Relaxed structures: P4/mmm FePt(101) on P63/mmc MoS2(0001)

2 cells of FePt(101) on 3 of MoS2(0001), with [11-1] along [1-100]; the film is strained by +3.4% and +0.8% in the plane and −2.3% along its normal. The learned potential PET-MAD placed the film on the substrate, for up to three pairs of terminations. DFT then relaxed up to 6 Å on each side of the interface, with the rest of the substrate held and the rest of the film rigid, and the same atoms of each slab alone.

The strained slab of P4/mmm FePt(101) alone (12 Fe and 12 Pt atoms), relaxed in r2SCAN+rVV10:
24
Lattice="0 5.4989 0 -4.7622 -2.7494 0 0 0 24" pbc="T T F"
Pt -3.838 0.478 6.636
Pt -1.457 4.602 6.636
Fe -1.496 1.786 6.661
Fe -3.877 3.16 6.661
Fe -2.32 0.358 8.746
Fe -4.701 1.733 8.746
Pt -4.704 -1.022 8.767
Pt -2.323 3.102 8.767
Fe -3.14 -1.062 10.907
Pt -0.765 0.302 10.921
Pt -3.146 1.677 10.921
Fe -0.759 3.062 10.907
Pt -3.979 0.233 13.073
Fe -1.598 1.608 13.073
Fe -3.979 2.983 13.073
Pt -1.598 4.358 13.073
Fe -2.434 0.161 15.219
Pt -0.053 1.536 15.219
Pt -2.434 2.91 15.219
Fe -0.053 4.285 15.219
Fe -3.269 -1.286 17.364
Pt -0.888 0.088 17.364
Pt -3.269 1.463 17.364
Fe -0.888 2.838 17.364
